Relaxed crystal structures

NaLi2PO4 (Cmc21), relaxed in r2SCAN:
{"group": "Cmc2_1", "cell": {"a": 7.047, "b": 9.314, "c": 4.999}, "sites": [["Na", "4a", 0, 0.8864, 0.985], ["Li", "8b", 0.2921, 0.0923, 1.0066], ["P", "4a", 0, 0.3143, 0.0131], ["O", "4a", 0, 0.3337, 0.3177], ["O", "4a", 0, 0.1489, 0.9517], ["O", "8b", 0.1798, 0.3844, 0.8941]]}

Li3PO4 (P63mc), relaxed in r2SCAN:
{"group": "P6_3mc", "cell": {"a": 6.035, "c": 4.861}, "sites": [["Li", "6c", 0.1719, 0.8281, 0], ["P", "2b", "1/3", "2/3", 0.4927], ["O", "2b", "1/3", "2/3", 0.1762], ["O", "6c", 0.1932, 0.8068, 0.5972]]}

KPF6 (Cmc21), relaxed in r2SCAN:
{"group": "Cmc2_1", "cell": {"a": 5.419, "b": 9.171, "c": 9.422}, "sites": [["K", "4a", 0, 0.0043, 0.287], ["P", "4a", 0, 0.3472, -0.0204], ["F", "4a", 0, 0.2373, 0.1122], ["F", "4a", 0, 0.4588, 0.8454], ["F", "8b", 0.2126, 0.4446, 0.0539], ["F", "8b", 0.2107, 0.251, 0.9015]]}

NaPF6 (Cmc21), relaxed in r2SCAN:
{"group": "Cmc2_1", "cell": {"a": 5.056, "b": 8.966, "c": 8.676}, "sites": [["Na", "4a", 0, -0.0088, 0.28], ["P", "4a", 0, 0.312, 0.9898], ["F", "4a", 0, 0.2046, 0.1388], ["F", "4a", 0, 0.4212, 0.8406], ["F", "8b", 0.2273, 0.414, 0.0676], ["F", "8b", 0.2238, 0.2098, 0.9098]]}

LiPF6 (Cmc21), relaxed in r2SCAN:
{"group": "Cmc2_1", "cell": {"a": 5.187, "b": 8.751, "c": 8.391}, "sites": [["Li", "4a", 0, 0.925, 0.259], ["P", "4a", 0, 0.2493, 0.0409], ["F", "4a", 0, 0.1358, 0.1957], ["F", "4a", 0, 0.3604, 0.8906], ["F", "8b", 0.2213, 0.3506, 0.1256], ["F", "8b", 0.217, 0.1432, 0.9574]]}

SrSiF6 (Cmc21), relaxed in r2SCAN:
{"group": "Cmc2_1", "cell": {"a": 5.186, "b": 8.963, "c": 8.928}, "sites": [["Sr", "4a", 0, 0.0067, 0.285], ["Si", "4a", 0, 0.3351, 0.9657], ["F", "4a", 0, 0.208, 0.1012], ["F", "4a", 0, 0.4635, 0.8244], ["F", "8b", 0.2365, 0.4342, 0.0502], ["F", "8b", 0.2277, 0.2387, 0.8696]]}

BaSiF6 (P63mc), relaxed in r2SCAN:
{"group": "P6_3mc", "cell": {"a": 5.425, "c": 9.261}, "sites": [["Ba", "2a", 0, 0, 0], ["Si", "2b", "1/3", "2/3", 0.1745], ["F", "6c", 0.1837, 0.8163, 0.2744], ["F", "6c", 0.4795, 0.5205, 0.0652]]}

CaSiF6 (Cmc21), relaxed in r2SCAN:
{"group": "Cmc2_1", "cell": {"a": 4.998, "b": 8.926, "c": 8.52}, "sites": [["Ca", "4a", 0, 0.9988, 0.287], ["Si", "4a", 0, 0.3164, 0.9777], ["F", "4a", 0, 0.2024, 0.1332], ["F", "4a", 0, 0.433, 0.819], ["F", "8b", 0.2444, 0.4236, 0.0573], ["F", "8b", 0.2326, 0.2089, 0.8889]]}

LiH3F4 (Cmc21), relaxed in r2SCAN:
{"group": "Cmc2_1", "cell": {"a": 6.726, "b": 11.59, "c": 5.902}, "sites": [["Li", "4a", 0, 0.1944, 0], ["H", "4a", 0, 0.0163, 0.3142], ["H", "8b", 0.1665, 0.185, 0.43], ["F", "4a", 0, 0.1383, 0.3044], ["F", "4a", 0, 0.9319, 0.31], ["F", "8b", 0.2721, 0.2172, 0.5232]]}

RbPF6 (Cmc21), relaxed in r2SCAN:
{"group": "Cmc2_1", "cell": {"a": 5.671, "b": 9.336, "c": 9.828}, "sites": [["Rb", "4a", 0, 0.0024, 0.287], ["P", "4a", 0, 0.3566, 0.9841], ["F", "4a", 0, 0.2532, 0.1149], ["F", "4a", 0, 0.4614, 0.852], ["F", "8b", 0.203, 0.4547, 0.0525], ["F", "8b", 0.2016, 0.2593, 0.9126]]}
